Relaxed crystal structures

TiTa2O6 (C2/m), relaxed in r2SCAN+U:
{"group": "C2/m", "cell": {"a": 9.036, "b": 6.807, "c": 7.383, "beta": 114.06}, "sites": [["Ti", "4i", 0.3387, 0, 0.3366], ["Ta", "2a", 0, 0, 0], ["Ta", "2c", 0, 0, 0.5], ["Ta", "4i", 0.323, 0, 0.8147], ["O", "4g", 0, 0.2999, 0], ["O", "4i", 0.0903, 0, 0.2946], ["O", "4i", 0.2253, 0, 0.0228], ["O", "4i", 0.4305, 0, 0.64], ["O", "8j", 0.1702, 0.2099, 0.6703]]}

Sr3Ti2TcO9 (P-3m1), relaxed in r2SCAN+U:
{"group": "P-3m1", "cell": {"a": 5.555, "c": 6.806}, "sites": [["Tc", "1a", 0, 0, 0], ["Ti", "2d", "1/3", "2/3", 0.3351], ["Sr", "1b", 0, 0, 0.5], ["Sr", "2d", "1/3", "2/3", 0.8325], ["O", "3f", 0.5, 0, 0.5], ["O", "6i", 0.1682, 0.8318, 0.1691]]}

FeSc2TiO5N (P-6m2), relaxed in r2SCAN+U:
{"group": "P-6m2", "cell": {"a": 3.326, "c": 11.832}, "sites": [["Sc", "2g", 0, 0, 0.2505], ["Fe", "1c", "1/3", "2/3", 0], ["Ti", "1f", "2/3", "1/3", 0.5], ["O", "1a", 0, 0, 0], ["O", "2h", "1/3", "2/3", 0.1682], ["O", "2i", "2/3", "1/3", 0.3308], ["N", "1b", 0, 0, 0.5]]}

CdFeInTiO6 (Pmn21), relaxed in r2SCAN+U:
{"group": "Pmn2_1", "cell": {"a": 3.358, "b": 12.138, "c": 5.951}, "sites": [["In", "2a", 0, 0.2434, 0], ["Cd", "2a", 0, 0.7616, 0.0038], ["Fe", "2a", 0, 0.0032, 0.3364], ["Ti", "2a", 0, 0.4959, 0.6523], ["O", "2a", 0, 0.9937, 0.0033], ["O", "2a", 0, 0.509, 0.9865], ["O", "2a", 0, 0.1654, 0.3143], ["O", "2a", 0, 0.838, 0.3505], ["O", "2a", 0, 0.3452, 0.6904], ["O", "2a", 0, 0.6503, 0.6401]]}

KSr2Ti2OsO9 (P-3m1), relaxed in r2SCAN+U:
{"group": "P-3m1", "cell": {"a": 5.538, "c": 6.784}, "sites": [["Os", "1a", 0, 0, 0], ["Ti", "2d", "1/3", "2/3", 0.3425], ["K", "1b", 0, 0, 0.5], ["Sr", "2d", "1/3", "2/3", 0.8307], ["O", "3f", 0.5, 0, 0.5], ["O", "6i", 0.1688, 0.8312, 0.1601]]}

K2LaTi2OsO9 (P-3m1), relaxed in r2SCAN+U:
{"group": "P-3m1", "cell": {"a": 5.535, "c": 6.765}, "sites": [["Os", "1a", 0, 0, 0], ["Ti", "2d", "1/3", "2/3", 0.3345], ["La", "1b", 0, 0, 0.5], ["K", "2d", "1/3", "2/3", 0.8407], ["O", "3f", 0.5, 0, 0.5], ["O", "6i", 0.1608, 0.8392, 0.1767]]}

KSrLaTi2ReO9 (P3m1), relaxed in r2SCAN+U:
{"group": "P3m1", "cell": {"a": 5.574, "c": 6.771}, "sites": [["Re", "1a", 0, 0, 0], ["K", "1a", 0, 0, 0.5043], ["Ti", "1b", "1/3", "2/3", 0.3412], ["Ti", "1c", "2/3", "1/3", 0.6654], ["Sr", "1b", "1/3", "2/3", 0.8294], ["La", "1c", "2/3", "1/3", 0.1754], ["O", "3d", 0.1711, 0.8289, 0.1622], ["O", "3d", 0.827, 0.173, 0.8431], ["O", "3d", 0.5026, 0.4974, 0.4945]]}

KSrLaTi2ReO9 (P3c1), relaxed in r2SCAN+U:
{"group": "P3c1", "cell": {"a": 5.577, "c": 13.515}, "sites": [["Re", "2a", 0, 0, 0], ["K", "2a", 0, 0, 0.2522], ["Ti", "2b", "1/3", "2/3", 0.1717], ["Ti", "2c", "2/3", "1/3", 0.3334], ["Sr", "2b", "1/3", "2/3", 0.4153], ["La", "2c", "2/3", "1/3", 0.0876], ["O", "6d", 0.2141, 0.8714, 0.0809], ["O", "6d", 0.7936, 0.1395, 0.9215], ["O", "6d", 0.4823, 0.4781, 0.2476]]}

KBaLaTi2ReO9 (P3m1), relaxed in r2SCAN+U:
{"group": "P3m1", "cell": {"a": 5.609, "c": 6.824}, "sites": [["Re", "1a", 0, 0, 0], ["K", "1a", 0, 0, 0.5033], ["Ti", "1b", "1/3", "2/3", 0.3376], ["Ti", "1c", "2/3", "1/3", 0.6646], ["Ba", "1b", "1/3", "2/3", 0.8251], ["La", "1c", "2/3", "1/3", 0.1812], ["O", "3d", 0.1692, 0.8308, 0.165], ["O", "3d", 0.8274, 0.1726, 0.8422], ["O", "3d", 0.5044, 0.4956, 0.4893]]}

KBaLaTi2ReO9 (P3m1), relaxed in HSE06:
{"group": "P3m1", "cell": {"a": 5.591, "c": 6.793}, "sites": [["Re", "1a", 0, 0, 0], ["K", "1a", 0, 0, 0.5035], ["Ti", "1b", "1/3", "2/3", 0.3383], ["Ti", "1c", "2/3", "1/3", 0.6662], ["Ba", "1b", "1/3", "2/3", 0.8262], ["La", "1c", "2/3", "1/3", 0.1815], ["O", "3d", 0.17, 0.83, 0.1654], ["O", "3d", 0.8264, 0.1736, 0.8415], ["O", "3d", 0.5044, 0.4956, 0.4892]]}

KBaLaTi2ReO9 (P4mm), relaxed in r2SCAN+U:
{"group": "P4mm", "cell": {"a": 3.952, "c": 11.872}, "sites": [["Re", "1a", 0, 0, 0], ["Ti", "1a", 0, 0, 0.3412], ["Ti", "1a", 0, 0, 0.6775], ["Ba", "1b", 0.5, 0.5, 0.1697], ["La", "1b", 0.5, 0.5, 0.5112], ["K", "1b", 0.5, 0.5, 0.8366], ["O", "2c", 0.5, 0, 0.0032], ["O", "2c", 0.5, 0, 0.3495], ["O", "2c", 0.5, 0, 0.6539], ["O", "1a", 0, 0, 0.1753], ["O", "1a", 0, 0, 0.503], ["O", "1a", 0, 0, 0.8315]]}

KBaLaTi2ReO9 (Cm), relaxed in r2SCAN+U:
{"group": "Cm", "cell": {"a": 9.801, "b": 5.657, "c": 13.799, "beta": 90.35}, "sites": [["K", "2a", 0, 0, 0], ["K", "2a", 0.3323, 0, 0.5036], ["Ba", "2a", 0.6644, 0, 0.8504], ["Ba", "2a", 0.6661, 0, 0.3508], ["La", "2a", 0.3302, 0, 0.1957], ["La", "2a", 0.9894, 0, 0.7101], ["Ti", "2a", 0.3304, 0, 0.7455], ["Ti", "2a", 0.3348, 0, 0.9454], ["Ti", "2a", 0.6649, 0, 0.5919], ["Ti", "2a", 0.6696, 0, 0.0944], ["Re", "2a", 0.0024, 0, 0.2545], ["Re", "2a", 0.9981, 0, 0.436], ["O", "2a", 0.1664, 0, 0.3421], ["O", "2a", 0.1744, 0, 0.8333], ["O", "2a", 0.4928, 0, 0.0221], ["O", "2a", 0.5091, 0, 0.6815], ["O", "2a", 0.8308, 0, 0.5115], ["O", "2a", 0.8341, 0, 0.1744], ["O", "4b", 0.0798, 0.2472, 0.5172], ["O", "4b", 0.0931, 0.2536, 0.1792], ["O", "4b", 0.2474, 0.2465, 0.0157], ["O", "4b", 0.259, 0.2609, 0.6753], ["O", "4b", 0.4076, 0.2294, 0.8426], ["O", "4b", 0.4169, 0.2501, 0.3376]]}

KSr2Ti2OsO9 (P4mm), relaxed in r2SCAN+U:
{"group": "P4mm", "cell": {"a": 3.891, "c": 11.894}, "sites": [["Os", "1a", 0, 0, 0], ["Ti", "1a", 0, 0, 0.3433], ["Ti", "1a", 0, 0, 0.675], ["Sr", "1b", 0.5, 0.5, 0.1798], ["Sr", "1b", 0.5, 0.5, 0.5121], ["K", "1b", 0.5, 0.5, 0.8303], ["O", "2c", 0.5, 0, 0.0052], ["O", "2c", 0.5, 0, 0.3305], ["O", "2c", 0.5, 0, 0.6601], ["O", "1a", 0, 0, 0.164], ["O", "1a", 0, 0, 0.4974], ["O", "1a", 0, 0, 0.836]]}

KSr2Ti2OsO9 (P21/m), relaxed in r2SCAN+U:
{"group": "P2_1/m", "cell": {"a": 6.773, "b": 5.531, "c": 9.583, "beta": 89.94}, "sites": [["K", "2e", 0.3394, 0.25, 0.0833], ["Sr", "2e", 1, 0.25, 0.7443], ["Sr", "2e", 0.6659, 0.25, 0.4165], ["Ti", "2e", 0.1702, 0.25, 0.4175], ["Ti", "2e", 0.505, 0.25, 0.7503], ["Os", "2e", 0.8347, 0.25, 0.0819], ["O", "2a", 0, 0, 0], ["O", "2c", 0, 0, 0.5], ["O", "2e", 0.3296, 0.25, 0.5845], ["O", "2e", 0.6713, 0.25, 0.9142], ["O", "2e", 0.9987, 0.25, 0.2514], ["O", "4f", 0.323, 0.5035, 0.8288], ["O", "4f", 0.3369, 0.5052, 0.3384]]}
